Relaxed structures from a DFT study of CH2CHCHC adsorbed on Al-terminated γ-TiAl(110)

They can include metastable forms and reference structures, such as a clean host or a free molecule. Learned potentials proposed many of the starting structures, and made any amorphous part.

A slab (Al48C4H4Ti36), relaxed in rev-vdW-DF2 with the first 48 atoms held:
92
Lattice="12.1905 0 0 -4.0635 11.2331 0 0 0 25" pbc="T T F"
Al 0 1.404 6
Al 4.064 1.404 6
Al 8.127 1.404 6
Al 0 4.212 6
Al 4.064 4.212 6
Al 8.127 4.212 6
Al 0 7.021 6
Al 4.064 7.021 6
Al 8.127 7.021 6
Al 0 9.829 6
Al 4.064 9.829 6
Al 8.127 9.829 6
Ti 2.032 0 7.404
Ti 6.095 0 7.404
Ti 10.159 0 7.404
Ti 2.032 2.808 7.404
Ti 6.095 2.808 7.404
Ti 10.159 2.808 7.404
Ti -2.032 5.617 7.404
Ti 2.032 5.617 7.404
Ti 6.095 5.617 7.404
Ti -2.032 8.425 7.404
Ti 2.032 8.425 7.404
Ti 6.095 8.425 7.404
Al 0 1.404 8.808
Al 4.064 1.404 8.808
Al 8.127 1.404 8.808
Al 0 4.212 8.808
Al 4.064 4.212 8.808
Al 8.127 4.212 8.808
Al 0 7.021 8.808
Al 4.064 7.021 8.808
Al 8.127 7.021 8.808
Al 0 9.829 8.808
Al 4.064 9.829 8.808
Al 8.127 9.829 8.808
Ti 2.032 0 10.212
Ti 6.095 0 10.212
Ti 10.159 0 10.212
Ti 2.032 2.808 10.212
Ti 6.095 2.808 10.212
Ti 10.159 2.808 10.212
Ti -2.032 5.617 10.212
Ti 2.032 5.617 10.212
Ti 6.095 5.617 10.212
Ti -2.032 8.425 10.212
Ti 2.032 8.425 10.212
Ti 6.095 8.425 10.212
Al -0.007 1.399 11.626
Al 4.071 1.422 11.634
Al 8.133 1.409 11.631
Al 0.013 4.202 11.611
Al 4.063 4.216 11.647
Al 8.124 4.224 11.647
Al 0 7.018 11.643
Al 4.053 7.014 11.644
Al 8.124 7.023 11.634
Al 0.008 9.837 11.621
Al 4.057 9.828 11.634
Al 8.124 9.821 11.635
Ti 2.049 0.004 13.021
Ti 6.093 0.021 13.029
Ti -2.006 8.43 13.013
Ti 10.149 0.001 13.051
Ti 2.008 2.802 13.055
Ti 6.125 2.828 13.076
Ti 10.154 2.824 13.061
Ti -1.989 5.58 13.073
Ti 1.993 5.609 13.065
Ti 6.084 5.626 13.096
Ti 2.004 8.421 13.055
Ti 6.063 8.415 13.056
Al 0.014 1.364 14.332
Al 4.067 1.42 14.349
Al 8.125 7.054 14.332
Al 0.009 9.855 14.341
Al 8.121 1.394 14.358
Al 4.034 4.208 14.367
Al 4.021 7.016 14.373
Al 4.041 9.832 14.36
Al 8.149 9.817 14.351
Al 0.095 4.167 14.463
Al 8.12 4.238 14.45
Al 0.077 7.032 14.597
C 10.201 4.462 14.745
C -1.437 4.263 16.092
H -1.68 7.118 16.29
C -0.699 6.664 16.506
H 10.67 3.275 16.566
C -0.789 5.253 16.83
H -0.164 7.247 17.267
H -0.269 4.9 17.729

A slab (Al48C4H4Ti36), relaxed in rev-vdW-DF2 with the first 48 atoms held:
92
Lattice="12.1905 0 0 -4.0635 11.2331 0 0 0 25" pbc="T T F"
Al 0 1.404 6
Al 4.064 1.404 6
Al 8.127 1.404 6
Al 0 4.212 6
Al 4.064 4.212 6
Al 8.127 4.212 6
Al 0 7.021 6
Al 4.064 7.021 6
Al 8.127 7.021 6
Al 0 9.829 6
Al 4.064 9.829 6
Al 8.127 9.829 6
Ti 2.032 0 7.404
Ti 6.095 0 7.404
Ti 10.159 0 7.404
Ti 2.032 2.808 7.404
Ti 6.095 2.808 7.404
Ti 10.159 2.808 7.404
Ti -2.032 5.617 7.404
Ti 2.032 5.617 7.404
Ti 6.095 5.617 7.404
Ti -2.032 8.425 7.404
Ti 2.032 8.425 7.404
Ti 6.095 8.425 7.404
Al 0 1.404 8.808
Al 4.064 1.404 8.808
Al 8.127 1.404 8.808
Al 0 4.212 8.808
Al 4.064 4.212 8.808
Al 8.127 4.212 8.808
Al 0 7.021 8.808
Al 4.064 7.021 8.808
Al 8.127 7.021 8.808
Al 0 9.829 8.808
Al 4.064 9.829 8.808
Al 8.127 9.829 8.808
Ti 2.032 0 10.212
Ti 6.095 0 10.212
Ti 10.159 0 10.212
Ti 2.032 2.808 10.212
Ti 6.095 2.808 10.212
Ti 10.159 2.808 10.212
Ti -2.032 5.617 10.212
Ti 2.032 5.617 10.212
Ti 6.095 5.617 10.212
Ti -2.032 8.425 10.212
Ti 2.032 8.425 10.212
Ti 6.095 8.425 10.212
Al 0.003 1.414 11.62
Al 4.056 1.387 11.639
Al 8.129 1.4 11.625
Al 0.002 4.222 11.634
Al 4.062 4.2 11.628
Al 8.128 4.22 11.625
Al -0.005 7.035 11.641
Al 4.063 7.022 11.626
Al 8.131 7.018 11.623
Al 0 9.826 11.638
Al 4.066 9.829 11.632
Al 8.124 9.829 11.644
Ti 10.165 0.007 13.022
Ti 2.037 2.792 13.049
Ti 6.111 2.793 13.029
Ti 10.139 2.822 13.023
Ti -2.031 5.642 13.044
Ti 2.055 5.618 13.039
Ti 6.075 5.611 13.024
Ti 6.097 8.417 13.027
Ti 2.052 8.422 13.066
Ti -2.076 11.212 13.131
Ti 2.05 11.229 13.064
Ti -2.074 8.492 13.193
Al 4.088 1.413 14.346
Al -0.035 1.452 14.326
Al 8.076 6.971 14.33
Al 8.146 1.4 14.357
Al -0.005 4.221 14.351
Al 4.074 4.198 14.359
Al 8.127 4.213 14.352
Al 0.04 6.996 14.351
Al 4.082 7.023 14.358
Al 0.081 9.82 14.379
Al 4.118 9.83 14.372
Al 7.995 9.817 14.697
C -1.987 9.711 14.828
C -1.847 9.925 16.274
C 7.909 9.897 16.697
H -0.827 10.001 16.698
H 7.416 8.994 17.108
H 7.293 10.745 17.052
C -2.87 10.001 17.162
H -2.635 10.13 18.225

A slab (Al48C4H4Ti36), relaxed in rev-vdW-DF2 with the first 48 atoms held:
92
Lattice="12.1905 0 0 -4.0635 11.2331 0 0 0 25" pbc="T T F"
Al 0 1.404 6
Al 4.064 1.404 6
Al 8.127 1.404 6
Al 0 4.212 6
Al 4.064 4.212 6
Al 8.127 4.212 6
Al 0 7.021 6
Al 4.064 7.021 6
Al 8.127 7.021 6
Al 0 9.829 6
Al 4.064 9.829 6
Al 8.127 9.829 6
Ti 2.032 0 7.404
Ti 6.095 0 7.404
Ti 10.159 0 7.404
Ti 2.032 2.808 7.404
Ti 6.095 2.808 7.404
Ti 10.159 2.808 7.404
Ti -2.032 5.617 7.404
Ti 2.032 5.617 7.404
Ti 6.095 5.617 7.404
Ti -2.032 8.425 7.404
Ti 2.032 8.425 7.404
Ti 6.095 8.425 7.404
Al 0 1.404 8.808
Al 4.064 1.404 8.808
Al 8.127 1.404 8.808
Al 0 4.212 8.808
Al 4.064 4.212 8.808
Al 8.127 4.212 8.808
Al 0 7.021 8.808
Al 4.064 7.021 8.808
Al 8.127 7.021 8.808
Al 0 9.829 8.808
Al 4.064 9.829 8.808
Al 8.127 9.829 8.808
Ti 2.032 0 10.212
Ti 6.095 0 10.212
Ti 10.159 0 10.212
Ti 2.032 2.808 10.212
Ti 6.095 2.808 10.212
Ti 10.159 2.808 10.212
Ti -2.032 5.617 10.212
Ti 2.032 5.617 10.212
Ti 6.095 5.617 10.212
Ti -2.032 8.425 10.212
Ti 2.032 8.425 10.212
Ti 6.095 8.425 10.212
Al 0.015 1.385 11.641
Al 4.053 1.399 11.635
Al 8.129 1.402 11.614
Al 0.006 4.198 11.627
Al 4.056 4.209 11.63
Al 8.12 4.215 11.612
Al 4.067 7.022 11.629
Al 8.117 7.022 11.616
Al 4.072 9.827 11.626
Al 8.134 9.833 11.65
Al -0.004 7.021 11.665
Al 0.004 9.825 11.664
Ti 6.117 0.028 13.018
Ti 2.029 2.774 13.044
Ti 6.126 2.823 13.013
Ti 10.13 2.789 13.014
Ti 6.085 5.625 13.032
Ti 10.133 5.582 12.984
Ti 2.075 8.426 12.994
Ti 10.15 0.002 13.051
Ti 2.032 5.608 13.056
Ti -2.052 8.376 13.063
Ti 6.108 8.43 13.098
Ti -1.999 11.148 13.243
Al -0.052 1.433 14.347
Al 8.12 1.406 14.349
Al 4.124 1.507 14.337
Al -0.015 4.178 14.339
Al 8.113 6.98 14.319
Al 4.061 4.221 14.35
Al 8.128 4.215 14.352
Al 4.046 7.026 14.363
Al 4.021 9.837 14.361
Al 8.039 9.885 14.434
Al 0.04 6.889 14.483
Al 0.17 10.1 14.703
C -2.032 9.725 14.771
C -1.957 8.578 15.6
C -0.675 7.995 16.093
H -2.851 8.226 16.144
C 0.322 9.108 16.415
H 1.339 8.736 16.609
H -0.859 7.259 16.899
H -0.01 9.721 17.274

A slab (Al48C4H4Ti36), relaxed in rev-vdW-DF2 with the first 48 atoms held:
92
Lattice="12.1905 0 0 -4.0635 11.2331 0 0 0 25" pbc="T T F"
Al 0 1.404 6
Al 4.064 1.404 6
Al 8.127 1.404 6
Al 0 4.212 6
Al 4.064 4.212 6
Al 8.127 4.212 6
Al 0 7.021 6
Al 4.064 7.021 6
Al 8.127 7.021 6
Al 0 9.829 6
Al 4.064 9.829 6
Al 8.127 9.829 6
Ti 2.032 0 7.404
Ti 6.095 0 7.404
Ti 10.159 0 7.404
Ti 2.032 2.808 7.404
Ti 6.095 2.808 7.404
Ti 10.159 2.808 7.404
Ti -2.032 5.617 7.404
Ti 2.032 5.617 7.404
Ti 6.095 5.617 7.404
Ti -2.032 8.425 7.404
Ti 2.032 8.425 7.404
Ti 6.095 8.425 7.404
Al 0 1.404 8.808
Al 4.064 1.404 8.808
Al 8.127 1.404 8.808
Al 0 4.212 8.808
Al 4.064 4.212 8.808
Al 8.127 4.212 8.808
Al 0 7.021 8.808
Al 4.064 7.021 8.808
Al 8.127 7.021 8.808
Al 0 9.829 8.808
Al 4.064 9.829 8.808
Al 8.127 9.829 8.808
Ti 2.032 0 10.212
Ti 6.095 0 10.212
Ti 10.159 0 10.212
Ti 2.032 2.808 10.212
Ti 6.095 2.808 10.212
Ti 10.159 2.808 10.212
Ti -2.032 5.617 10.212
Ti 2.032 5.617 10.212
Ti 6.095 5.617 10.212
Ti -2.032 8.425 10.212
Ti 2.032 8.425 10.212
Ti 6.095 8.425 10.212
Al 0 1.395 11.614
Al 4.062 1.408 11.628
Al 8.128 1.421 11.634
Al -0.002 4.21 11.618
Al 0.001 7.022 11.616
Al 8.124 7.005 11.646
Al -0.001 9.838 11.619
Al 4.065 9.848 11.627
Al 8.124 9.803 11.626
Al 4.062 4.216 11.657
Al 8.132 4.215 11.652
Al 4.06 7.021 11.662
Ti 6.084 0.042 13.033
Ti 2.01 2.776 13.018
Ti 1.995 5.615 12.973
Ti -2.004 8.403 13.031
Ti 2.013 8.467 13.008
Ti -2.066 11.207 13.008
Ti 6.139 11.231 13.029
Ti 10.204 2.798 13.054
Ti -1.99 5.612 13.078
Ti 6.063 5.632 13.143
Ti 6.075 8.412 13.066
Ti 6.058 2.858 13.155
Al 3.993 1.332 14.341
Al 8.183 1.389 14.336
Al 8.178 7.036 14.345
Al 0 9.833 14.348
Al 4.048 9.893 14.328
Al 0.021 1.385 14.355
Al 0.067 4.209 14.369
Al 8.254 4.169 14.411
Al 0.06 7.027 14.355
Al 8.137 9.801 14.359
Al 3.816 4.015 14.639
Al 3.976 7.173 14.587
C 6.176 4.146 14.74
C 5.825 5.038 15.75
C 4.415 5.023 16.272
H 6.58 5.614 16.318
C 3.841 6.426 16.444
H 2.793 6.411 16.784
H 4.38 4.416 17.202
H 4.428 7.034 17.161
